Relaxed structures from a DFT study of NH3 adsorbed on Ru(0001) precovered with 5.9 N per nm²

They can include metastable forms and reference structures, such as a clean host or a free molecule. Learned potentials proposed many of the starting structures, and made any amorphous part.

A slab (H3N7Ru64), relaxed in rev-vdW-DF2 with the first 32 atoms held:
74
Lattice="10.8425 0 0 -5.4212 9.3898 0 0 0 22.5" pbc="T T F"
Ru 0 1.565 6
Ru 2.711 1.565 6
Ru 5.421 1.565 6
Ru 8.132 1.565 6
Ru -1.355 3.912 6
Ru 1.355 3.912 6
Ru 4.066 3.912 6
Ru 6.777 3.912 6
Ru -2.711 6.26 6
Ru 0 6.26 6
Ru 2.711 6.26 6
Ru 5.421 6.26 6
Ru -4.066 8.607 6
Ru -1.355 8.607 6
Ru 1.355 8.607 6
Ru 4.066 8.607 6
Ru 1.355 0.783 8.138
Ru 4.066 0.783 8.138
Ru 6.777 0.783 8.138
Ru 9.487 0.783 8.138
Ru 0 3.13 8.138
Ru 2.711 3.13 8.138
Ru 5.421 3.13 8.138
Ru 8.132 3.13 8.138
Ru -1.355 5.477 8.138
Ru 1.355 5.477 8.138
Ru 4.066 5.477 8.138
Ru 6.777 5.477 8.138
Ru -2.711 7.825 8.138
Ru 0 7.825 8.138
Ru 2.711 7.825 8.138
Ru 5.421 7.825 8.138
Ru 2.714 1.566 10.246
Ru 8.138 1.558 10.243
Ru 4.051 3.907 10.25
Ru -2.693 6.249 10.249
Ru -0.002 6.253 10.244
Ru 4.07 8.621 10.249
Ru -0.007 1.554 10.303
Ru 5.411 1.565 10.299
Ru -1.357 3.93 10.304
Ru 1.371 3.905 10.304
Ru 6.787 3.913 10.277
Ru 2.713 6.248 10.278
Ru 5.424 6.26 10.297
Ru -4.075 8.618 10.277
Ru -1.345 8.595 10.299
Ru 1.362 8.618 10.297
Ru 4.106 0.707 12.411
Ru 1.339 0.757 12.372
Ru 6.698 0.791 12.411
Ru 0.003 3.129 12.379
Ru 5.471 3.143 12.39
Ru 8.119 3.156 12.372
Ru 1.392 5.472 12.373
Ru 4.064 5.506 12.384
Ru 6.757 5.458 12.383
Ru 2.7 7.78 12.389
Ru 5.452 7.812 12.384
Ru -2.744 7.857 12.388
Ru 0.047 7.89 12.411
Ru 9.507 0.792 12.454
Ru 2.694 3.141 12.454
Ru -1.355 5.456 12.459
N 2.689 1.455 13.5
N 8.056 1.64 13.502
N 4.15 3.969 13.484
N -2.797 6.301 13.486
N 0.115 6.287 13.499
N 4.082 8.505 13.484
N 0.003 3.125 14.57
H 0.805 2.591 14.923
H -0.861 2.698 14.923
H 0.064 4.087 14.924

A slab (H3N7Ru64), relaxed in rev-vdW-DF2 with the first 32 atoms held:
74
Lattice="10.8425 0 0 -5.4212 9.3898 0 0 0 22.5" pbc="T T F"
Ru 0 1.565 6
Ru 2.711 1.565 6
Ru 5.421 1.565 6
Ru 8.132 1.565 6
Ru -1.355 3.912 6
Ru 1.355 3.912 6
Ru 4.066 3.912 6
Ru 6.777 3.912 6
Ru -2.711 6.26 6
Ru 0 6.26 6
Ru 2.711 6.26 6
Ru 5.421 6.26 6
Ru -4.066 8.607 6
Ru -1.355 8.607 6
Ru 1.355 8.607 6
Ru 4.066 8.607 6
Ru 1.355 0.783 8.138
Ru 4.066 0.783 8.138
Ru 6.777 0.783 8.138
Ru 9.487 0.783 8.138
Ru 0 3.13 8.138
Ru 2.711 3.13 8.138
Ru 5.421 3.13 8.138
Ru 8.132 3.13 8.138
Ru -1.355 5.477 8.138
Ru 1.355 5.477 8.138
Ru 4.066 5.477 8.138
Ru 6.777 5.477 8.138
Ru -2.711 7.825 8.138
Ru 0 7.825 8.138
Ru 2.711 7.825 8.138
Ru 5.421 7.825 8.138
Ru -1.346 3.892 10.25
Ru -1.35 8.587 10.248
Ru 4.072 8.591 10.246
Ru -0.008 1.574 10.309
Ru 2.719 1.575 10.31
Ru 5.418 1.576 10.27
Ru 8.136 1.577 10.269
Ru 1.359 3.884 10.277
Ru 4.068 3.893 10.253
Ru 6.781 3.903 10.288
Ru -2.713 6.281 10.289
Ru -0.001 6.258 10.284
Ru 2.713 6.258 10.282
Ru 5.424 6.282 10.292
Ru -4.061 8.596 10.28
Ru 1.361 8.598 10.297
Ru 6.775 5.514 12.32
Ru 1.353 0.833 12.406
Ru 4.093 0.826 12.378
Ru 6.779 0.841 12.379
Ru 9.458 0.823 12.379
Ru 5.49 3.106 12.386
Ru 8.076 3.108 12.385
Ru -1.39 5.52 12.381
Ru 1.357 5.547 12.393
Ru 4.101 5.523 12.381
Ru 0.062 7.78 12.386
Ru 2.658 7.779 12.388
Ru -0.018 3.109 12.476
Ru 2.738 3.108 12.478
Ru -2.682 7.798 12.473
Ru 5.399 7.799 12.473
N -1.485 3.975 13.492
N 1.365 3.998 13.515
N 4.216 3.979 13.489
N -4.059 8.691 13.509
N -1.221 8.656 13.489
N 3.945 8.658 13.493
N 6.781 0.717 14.573
H 5.948 0.204 14.886
H 7.622 0.215 14.884
H 6.775 1.645 15.005

A slab (H3N7Ru64), relaxed in rev-vdW-DF2 with the first 32 atoms held:
74
Lattice="10.8425 0 0 -5.4212 9.3898 0 0 0 22.5" pbc="T T F"
Ru 0 1.565 6
Ru 2.711 1.565 6
Ru 5.421 1.565 6
Ru 8.132 1.565 6
Ru -1.355 3.912 6
Ru 1.355 3.912 6
Ru 4.066 3.912 6
Ru 6.777 3.912 6
Ru -2.711 6.26 6
Ru 0 6.26 6
Ru 2.711 6.26 6
Ru 5.421 6.26 6
Ru -4.066 8.607 6
Ru -1.355 8.607 6
Ru 1.355 8.607 6
Ru 4.066 8.607 6
Ru 1.355 0.783 8.138
Ru 4.066 0.783 8.138
Ru 6.777 0.783 8.138
Ru 9.487 0.783 8.138
Ru 0 3.13 8.138
Ru 2.711 3.13 8.138
Ru 5.421 3.13 8.138
Ru 8.132 3.13 8.138
Ru -1.355 5.477 8.138
Ru 1.355 5.477 8.138
Ru 4.066 5.477 8.138
Ru 6.777 5.477 8.138
Ru -2.711 7.825 8.138
Ru 0 7.825 8.138
Ru 2.711 7.825 8.138
Ru 5.421 7.825 8.138
Ru 0.002 6.259 10.244
Ru -4.075 8.604 10.247
Ru 4.08 8.603 10.247
Ru 0.003 1.545 10.275
Ru 2.72 1.572 10.282
Ru 5.419 1.586 10.271
Ru 8.126 1.573 10.281
Ru -1.342 3.909 10.282
Ru 1.348 3.911 10.28
Ru 4.081 3.903 10.261
Ru 6.766 3.905 10.262
Ru -2.709 6.261 10.278
Ru 2.707 6.262 10.275
Ru 5.425 6.276 10.313
Ru -1.356 8.595 10.29
Ru 1.361 8.595 10.29
Ru 4.054 0.738 12.385
Ru 6.791 0.737 12.385
Ru 9.445 0.85 12.386
Ru 1.399 0.852 12.388
Ru 0.006 3.062 12.408
Ru 2.641 3.131 12.383
Ru 8.204 3.129 12.381
Ru -1.388 5.474 12.373
Ru 1.392 5.472 12.373
Ru 4.032 5.508 12.389
Ru 6.812 5.51 12.39
Ru -2.692 7.813 12.386
Ru 0 7.844 12.389
Ru 2.7 7.814 12.387
Ru 5.422 3.132 12.519
Ru 5.422 7.813 12.484
N 0.004 6.242 13.448
N 5.425 1.392 13.518
N 3.903 3.995 13.518
N 6.949 3.994 13.516
N -3.952 8.675 13.492
N 3.964 8.679 13.495
N -0.001 3.189 14.609
H 0.027 4.175 14.894
H 0.816 2.712 15.004
H -0.847 2.761 14.998

A slab (H3N7Ru64), relaxed in rev-vdW-DF2 with the first 32 atoms held:
74
Lattice="10.8425 0 0 -5.4212 9.3898 0 0 0 22.5" pbc="T T F"
Ru 0 1.565 6
Ru 2.711 1.565 6
Ru 5.421 1.565 6
Ru 8.132 1.565 6
Ru -1.355 3.912 6
Ru 1.355 3.912 6
Ru 4.066 3.912 6
Ru 6.777 3.912 6
Ru -2.711 6.26 6
Ru 0 6.26 6
Ru 2.711 6.26 6
Ru 5.421 6.26 6
Ru -4.066 8.607 6
Ru -1.355 8.607 6
Ru 1.355 8.607 6
Ru 4.066 8.607 6
Ru 1.355 0.783 8.138
Ru 4.066 0.783 8.138
Ru 6.777 0.783 8.138
Ru 9.487 0.783 8.138
Ru 0 3.13 8.138
Ru 2.711 3.13 8.138
Ru 5.421 3.13 8.138
Ru 8.132 3.13 8.138
Ru -1.355 5.477 8.138
Ru 1.355 5.477 8.138
Ru 4.066 5.477 8.138
Ru 6.777 5.477 8.138
Ru -2.711 7.825 8.138
Ru 0 7.825 8.138
Ru 2.711 7.825 8.138
Ru 5.421 7.825 8.138
Ru 8.142 1.561 10.247
Ru 0.023 6.27 10.25
Ru 5.444 6.272 10.25
Ru -0.013 1.549 10.3
Ru 2.722 1.559 10.251
Ru 5.407 1.555 10.296
Ru -1.364 3.913 10.282
Ru 1.367 3.922 10.293
Ru 4.061 3.909 10.278
Ru 6.787 3.921 10.289
Ru -2.702 6.251 10.287
Ru 2.715 6.255 10.287
Ru -4.085 8.61 10.309
Ru -1.326 8.617 10.28
Ru 1.339 8.604 10.313
Ru 4.093 8.614 10.281
Ru 5.41 3.124 12.313
Ru 1.307 0.785 12.387
Ru 6.722 0.797 12.395
Ru -0.013 3.123 12.357
Ru 2.708 3.204 12.376
Ru 8.113 3.203 12.373
Ru -1.404 5.421 12.382
Ru 1.426 5.446 12.397
Ru 4.019 5.411 12.388
Ru 6.844 5.438 12.403
Ru -2.747 7.802 12.391
Ru 2.676 7.803 12.397
Ru 4.086 0.817 12.473
Ru 9.498 0.799 12.451
Ru 0.03 7.819 12.484
Ru 5.451 7.817 12.48
N 2.607 1.654 13.491
N 8.043 1.657 13.492
N 0.024 6.117 13.493
N 5.442 6.111 13.485
N -1.436 8.562 13.513
N 3.987 8.561 13.52
N -0.011 3.139 14.544
H 0.82 2.647 14.893
H -0.85 2.675 14.912
H 0.006 4.109 14.881
